Relaxed structures: R-3m CuInO2(11-20) on P-4m2 InGaP2(100) [zincblende (110)]

2 cells of CuInO2(11-20) on 3 of InGaP2(100), with [2-201] along [011]; the film is strained by +4.6% and −1.3% in the plane and −0.9% along its normal. The learned potential PET-MAD placed the film on the substrate, for up to three pairs of terminations. DFT then relaxed up to 6 Å on each side of the interface, with the rest of the substrate held and the rest of the film rigid, and the same atoms of each slab alone.

The interface (28 Cu, 18 Ga, 46 In, 56 O and 36 P atoms), relaxed in r2SCAN+rVV10:
184
Lattice="3.9847 5.7092 0 -7.9693 5.7092 0 0 0 60.48" pbc="T T F"
P -1.998 3.951 7.736
P 1.987 3.951 7.736
P -1.998 9.66 7.736
In -3.991 5.305 8.303
In -0.006 5.305 8.303
In -3.991 11.014 8.303
Ga -1.99 2.845 9.846
Ga -5.975 8.554 9.846
Ga -1.99 8.554 9.846
P 0.001 1.534 9.875
P -3.984 7.243 9.875
P 0.001 7.243 9.875
P -1.993 4.134 11.875
P 1.992 4.134 11.875
In -3.984 5.697 11.908
In 0.001 5.697 11.908
P -1.993 9.843 11.875
In -3.984 11.406 11.908
P 0 1.548 13.876
Ga -1.992 2.855 13.876
Ga 1.992 2.855 13.876
P -3.985 7.257 13.876
P 0 7.257 13.876
Ga -1.992 8.564 13.876
In 0 0 15.869
P -1.992 4.161 15.869
P 1.992 4.161 15.869
In -3.985 5.709 15.869
In 0 5.709 15.869
P -1.992 9.87 15.869
P 0 1.548 17.861
Ga -1.992 2.855 17.861
Ga 1.992 2.855 17.861
P -3.985 7.257 17.861
P 0 7.257 17.861
Ga -1.992 8.564 17.861
In 0 0 19.853
P -1.992 4.161 19.853
P 1.992 4.161 19.853
In -3.985 5.709 19.853
In 0 5.709 19.853
P -1.992 9.87 19.853
P 0 1.548 21.846
Ga -1.992 2.855 21.846
Ga 1.992 2.855 21.846
P -3.985 7.257 21.846
P 0 7.257 21.846
Ga -1.992 8.564 21.846
In 0 0 23.838
P -1.992 4.161 23.838
P 1.992 4.161 23.838
In -3.985 5.709 23.838
In 0 5.709 23.838
P -1.992 9.87 23.838
P -0.021 1.541 25.82
Ga -2.022 2.813 25.759
P -3.957 7.264 25.848
Ga -5.965 8.523 25.806
P -0.02 7.222 25.892
Ga -1.986 8.609 25.872
P -2.086 4.156 27.663
P 2.028 4.019 27.842
P -5.961 4.313 27.821
In 0.01 5.471 27.789
In 3.912 5.73 27.831
In -3.949 5.88 27.979
P -0.027 7.301 29.492
Ga -2.041 2.858 29.61
Ga -1.984 8.627 29.722
Ga -6.003 8.347 29.808
P -0.171 1.435 29.911
P -3.868 7.216 30.147
O 1.974 3.704 31.429
O -1.071 9.062 31.405
In -2.389 4.58 31.519
O -0.483 5.563 31.748
Cu -0.594 7.317 31.68
In -4.343 10.822 31.667
O -6.419 5.858 32.032
Cu -5.984 7.629 32.232
In 0.599 4.47 33.148
Cu -3.532 7.363 33.082
O -3.515 9.215 33.126
O -1.383 3.489 33.222
In -5.459 4.467 33.184
O -3.438 5.487 33.151
Cu -1.512 1.711 33.441
O 2.449 5.613 33.373
O -4.405 3.425 34.768
O 1.552 3.403 34.79
In -2.41 4.5 34.811
Cu -6.416 7.29 34.825
Cu -0.403 7.319 34.787
In -4.422 10.129 34.834
O -6.44 5.469 34.914
O -0.424 5.505 34.854
O -1.428 3.392 36.449
O -3.421 9.101 36.449
Cu -1.438 1.567 36.451
In -5.421 4.421 36.45
In 0.556 4.421 36.45
O -3.439 5.45 36.451
O 2.538 5.45 36.451
Cu -3.43 7.276 36.451
O -4.417 3.392 38.084
O 1.56 3.392 38.084
In -2.432 4.421 38.085
O -6.427 5.451 38.086
O -0.45 5.45 38.086
Cu -6.419 7.276 38.086
Cu -0.442 7.276 38.086
In -4.425 10.131 38.085
Cu -1.438 1.567 39.721
O -1.428 3.392 39.719
In -5.421 4.421 39.721
In 0.556 4.421 39.721
O -3.439 5.45 39.721
O 2.538 5.45 39.721
Cu -3.43 7.276 39.721
O -3.421 9.101 39.719
O -4.417 3.392 41.355
O 1.56 3.392 41.355
In -2.432 4.421 41.356
O -6.427 5.451 41.356
O -0.45 5.45 41.356
Cu -6.419 7.276 41.356
Cu -0.442 7.276 41.356
In -4.425 10.131 41.356
Cu -1.438 1.567 42.991
O -1.428 3.392 42.99
In -5.421 4.421 42.991
In 0.556 4.421 42.991
O -3.439 5.45 42.991
O 2.538 5.45 42.991
Cu -3.43 7.276 42.991
O -3.421 9.101 42.99
O -4.417 3.392 44.625
O 1.56 3.392 44.625
In -2.432 4.421 44.626
O -6.427 5.451 44.626
O -0.45 5.45 44.626
Cu -6.419 7.276 44.626
Cu -0.442 7.276 44.626
In -4.425 10.131 44.626
Cu -1.438 1.567 46.261
O -1.428 3.392 46.26
In -5.421 4.421 46.261
In 0.556 4.421 46.261
O -3.439 5.45 46.261
O 2.538 5.45 46.261
Cu -3.43 7.276 46.261
O -3.421 9.101 46.26
O -4.417 3.392 47.895
O 1.56 3.392 47.895
In -2.432 4.421 47.896
O -6.427 5.451 47.896
O -0.45 5.45 47.896
Cu -6.419 7.276 47.897
Cu -0.442 7.276 47.897
In -4.425 10.131 47.896
Cu -1.434 1.565 49.537
O -1.432 3.39 49.53
In -5.42 4.422 49.49
In 0.557 4.422 49.49
O -3.432 5.45 49.532
O 2.545 5.45 49.532
Cu -3.426 7.275 49.537
O -3.425 9.099 49.53
Cu -6.416 7.272 51.002
Cu -0.439 7.272 51.002
O -4.366 3.363 51.076
O 1.611 3.363 51.076
O -6.472 5.473 51.081
O -0.495 5.473 51.081
In -2.431 4.421 51.251
In -4.423 10.13 51.251
Cu -1.436 1.563 52.635
In -5.418 4.412 52.62
In 0.559 4.412 52.62
Cu -3.428 7.272 52.635
O -1.214 3.382 52.738
O -3.653 5.454 52.738
O 2.324 5.454 52.738
O -3.206 9.091 52.738

The strained slab of R-3m CuInO2(11-20) alone (28 Cu, 28 In and 56 O atoms), relaxed in r2SCAN+rVV10:
112
Lattice="3.9847 5.7092 0 -7.9693 5.7092 0 0 0 34.56" pbc="T T F"
O -4.195 3.335 6.706
O 1.782 3.335 6.706
O -6.642 5.408 6.705
O -0.665 5.408 6.705
Cu -6.415 7.226 6.814
Cu -0.438 7.226 6.814
In -2.43 4.371 6.851
In -4.422 10.081 6.851
In -5.419 4.372 8.208
In 0.558 4.372 8.208
Cu -1.433 1.518 8.436
O -1.376 3.316 8.37
O -3.485 5.428 8.369
O 2.492 5.428 8.369
Cu -3.426 7.227 8.436
O -3.368 9.026 8.37
O -4.417 3.346 9.913
O 1.56 3.346 9.913
O -6.42 5.401 9.913
O -0.442 5.401 9.913
Cu -6.414 7.228 9.901
Cu -0.437 7.228 9.901
In -2.43 4.374 9.971
In -4.422 10.083 9.971
Cu -1.435 1.519 11.558
O -1.426 3.344 11.557
In -5.418 4.373 11.558
In 0.559 4.373 11.558
O -3.436 5.402 11.558
O 2.541 5.402 11.558
Cu -3.428 7.228 11.558
O -3.418 9.053 11.557
O -4.414 3.344 13.192
O 1.563 3.344 13.192
In -2.43 4.373 13.193
O -6.425 5.402 13.193
O -0.448 5.402 13.193
Cu -6.416 7.228 13.193
Cu -0.439 7.228 13.193
In -4.422 10.083 13.193
Cu -1.435 1.519 14.829
O -1.426 3.344 14.827
In -5.418 4.373 14.828
In 0.559 4.373 14.828
O -3.436 5.402 14.828
O 2.541 5.402 14.828
Cu -3.428 7.228 14.829
O -3.418 9.053 14.827
O -4.414 3.344 16.462
O 1.563 3.344 16.462
In -2.43 4.373 16.463
O -6.425 5.402 16.464
O -0.448 5.402 16.464
Cu -6.416 7.228 16.464
Cu -0.439 7.228 16.464
In -4.422 10.083 16.463
Cu -1.435 1.519 18.099
O -1.426 3.344 18.097
In -5.418 4.373 18.098
In 0.559 4.373 18.098
O -3.436 5.402 18.099
O 2.541 5.402 18.099
Cu -3.428 7.228 18.099
O -3.418 9.053 18.097
O -4.414 3.344 19.732
O 1.563 3.344 19.732
In -2.43 4.373 19.733
O -6.425 5.402 19.734
O -0.448 5.402 19.734
Cu -6.416 7.228 19.734
Cu -0.439 7.228 19.734
In -4.422 10.083 19.733
Cu -1.435 1.519 21.369
O -1.426 3.344 21.367
In -5.418 4.373 21.369
In 0.559 4.373 21.369
O -3.436 5.402 21.369
O 2.541 5.402 21.369
Cu -3.428 7.228 21.369
O -3.418 9.053 21.367
O -4.414 3.344 23.003
O 1.563 3.344 23.003
In -2.43 4.373 23.004
O -6.425 5.402 23.004
O -0.448 5.402 23.004
Cu -6.416 7.228 23.004
Cu -0.439 7.228 23.004
In -4.422 10.083 23.004
Cu -1.431 1.518 24.644
O -1.43 3.342 24.637
In -5.418 4.374 24.598
In 0.559 4.374 24.598
O -3.429 5.402 24.64
O 2.548 5.402 24.64
Cu -3.424 7.227 24.644
O -3.422 9.051 24.637
Cu -6.413 7.224 26.11
Cu -0.436 7.224 26.11
O -4.363 3.315 26.183
O 1.614 3.315 26.183
O -6.469 5.425 26.188
O -0.492 5.425 26.188
In -2.428 4.373 26.359
In -4.421 10.082 26.359
Cu -1.433 1.515 27.743
In -5.416 4.364 27.728
In 0.561 4.364 27.728
Cu -3.426 7.224 27.743
O -1.211 3.334 27.846
O -3.65 5.406 27.845
O 2.327 5.406 27.845
O -3.204 9.043 27.846

The interface (28 Cu, 18 Ga, 46 In, 56 O and 36 P atoms), relaxed in r2SCAN+rVV10:
184
Lattice="3.9847 5.7092 0 -7.9693 5.7092 0 0 0 60.48" pbc="T T F"
P -0.005 1.449 7.596
P -3.989 7.159 7.596
P -0.005 7.159 7.596
Ga -1.996 2.497 8.29
Ga -5.981 8.206 8.29
Ga -1.996 8.206 8.29
In 0.002 0.016 9.733
In -3.983 5.725 9.733
In 0.002 5.725 9.733
P -1.992 4.179 9.908
P 1.992 4.179 9.908
P -1.992 9.888 9.908
P 0.002 1.523 11.817
P -3.983 7.232 11.817
P 0.002 7.232 11.817
Ga -1.99 2.837 11.881
Ga -5.975 8.547 11.881
Ga -1.99 8.547 11.881
In 0 0 13.84
P -1.992 4.161 13.84
P 1.992 4.161 13.84
In -3.985 5.709 13.84
In 0 5.709 13.84
P -1.992 9.87 13.84
P 0 1.548 15.832
Ga -1.992 2.855 15.832
Ga 1.992 2.855 15.832
P -3.985 7.257 15.832
P 0 7.257 15.832
Ga -1.992 8.564 15.832
In 0 0 17.825
P -1.992 4.161 17.825
P 1.992 4.161 17.825
In -3.985 5.709 17.825
In 0 5.709 17.825
P -1.992 9.87 17.825
P 0 1.548 19.817
Ga -1.992 2.855 19.817
Ga 1.992 2.855 19.817
P -3.985 7.257 19.817
P 0 7.257 19.817
Ga -1.992 8.564 19.817
In 0 0 21.809
P -1.992 4.161 21.809
P 1.992 4.161 21.809
In -3.985 5.709 21.809
In 0 5.709 21.809
P -1.992 9.87 21.809
P 0 1.548 23.802
Ga -1.992 2.855 23.802
Ga 1.992 2.855 23.802
P -3.985 7.257 23.802
P 0 7.257 23.802
Ga -1.992 8.564 23.802
P -2 4.133 25.822
P 1.973 4.139 25.771
In -0.016 5.677 25.754
P -1.958 9.902 25.785
In -3.989 11.393 25.793
In -3.954 5.765 25.866
Ga 1.916 2.826 27.738
P -0.016 7.251 27.698
Ga -1.974 2.707 27.763
P -3.952 7.416 27.823
Ga -1.902 8.719 27.849
P -0.005 1.405 27.872
P -2.02 4.332 29.449
In 0.035 5.731 29.711
P 1.826 3.982 29.759
In -3.998 5.869 29.796
In -4.016 11.085 29.776
P -1.83 9.792 29.978
O -0.047 0.826 31.636
O -2.821 6.269 31.614
In -0.521 7.587 31.636
Cu -2.426 4.472 31.734
O -2.496 2.712 31.791
In -6.369 7.94 31.775
O -4.47 8.721 32.152
Cu -4.076 10.487 32.378
In -1.437 1.649 33.249
Cu -5.574 4.577 33.317
O -5.511 6.405 33.26
O 0.537 6.412 33.328
In -3.483 7.353 33.327
O -1.499 8.44 33.326
O 0.435 2.82 33.462
Cu 0.431 4.628 33.504
O -0.461 0.617 34.919
Cu -2.407 4.516 34.926
O -2.429 6.333 34.924
In -0.442 7.411 34.942
O -2.436 2.703 34.963
In -6.444 7.354 34.955
O -4.473 8.388 35.039
Cu -4.441 10.211 34.967
In -1.46 1.637 36.577
O 0.523 2.666 36.577
Cu -5.446 4.491 36.577
Cu 0.531 4.491 36.577
O -5.436 6.316 36.575
O 0.54 6.316 36.575
In -3.452 7.346 36.577
O -1.47 8.375 36.577
O -0.456 0.607 38.211
O -2.466 2.666 38.212
Cu -2.458 4.491 38.212
O -2.448 6.316 38.211
In -6.44 7.346 38.212
In -0.464 7.346 38.212
O -4.458 8.375 38.212
Cu -4.45 10.2 38.212
In -1.46 1.637 39.847
O 0.523 2.666 39.847
Cu -5.446 4.491 39.847
Cu 0.531 4.491 39.847
O -5.436 6.316 39.846
O 0.54 6.316 39.846
In -3.452 7.346 39.847
O -1.47 8.375 39.847
O -0.456 0.607 41.481
O -2.466 2.666 41.482
Cu -2.458 4.491 41.482
O -2.448 6.316 41.481
In -6.44 7.346 41.482
In -0.464 7.346 41.482
O -4.458 8.375 41.482
Cu -4.45 10.2 41.482
In -1.46 1.637 43.117
O 0.523 2.666 43.117
Cu -5.446 4.491 43.117
Cu 0.531 4.491 43.117
O -5.436 6.316 43.116
O 0.54 6.316 43.116
In -3.452 7.346 43.117
O -1.47 8.375 43.117
O -0.456 0.607 44.751
O -2.466 2.666 44.752
Cu -2.458 4.491 44.753
O -2.448 6.316 44.751
In -6.44 7.346 44.752
In -0.464 7.346 44.752
O -4.458 8.375 44.752
Cu -4.45 10.2 44.753
In -1.46 1.637 46.387
O 0.523 2.666 46.387
Cu -5.446 4.491 46.388
Cu 0.531 4.491 46.388
O -5.436 6.316 46.386
O 0.54 6.316 46.386
In -3.452 7.346 46.387
O -1.47 8.375 46.387
O -0.456 0.607 48.021
O -2.466 2.666 48.023
Cu -2.458 4.491 48.023
O -2.448 6.316 48.021
In -6.44 7.346 48.022
In -0.464 7.346 48.022
O -4.458 8.375 48.023
Cu -4.45 10.2 48.023
In -1.459 1.637 49.617
In -3.451 7.346 49.617
O 0.529 2.666 49.658
Cu -5.442 4.49 49.663
Cu 0.535 4.49 49.663
O -5.44 6.315 49.656
O 0.537 6.315 49.656
O -1.463 8.375 49.658
Cu -2.455 4.487 51.129
Cu -4.447 10.197 51.129
O -0.405 0.578 51.202
O -2.511 2.688 51.207
O -2.397 6.287 51.202
O -4.503 8.397 51.207
In -6.439 7.345 51.378
In -0.462 7.345 51.378
In -1.457 1.627 52.746
In -3.449 7.336 52.746
Cu -5.444 4.487 52.761
Cu 0.533 4.487 52.761
O 0.309 2.669 52.864
O -5.222 6.306 52.864
O 0.755 6.306 52.864
O -1.684 8.379 52.864
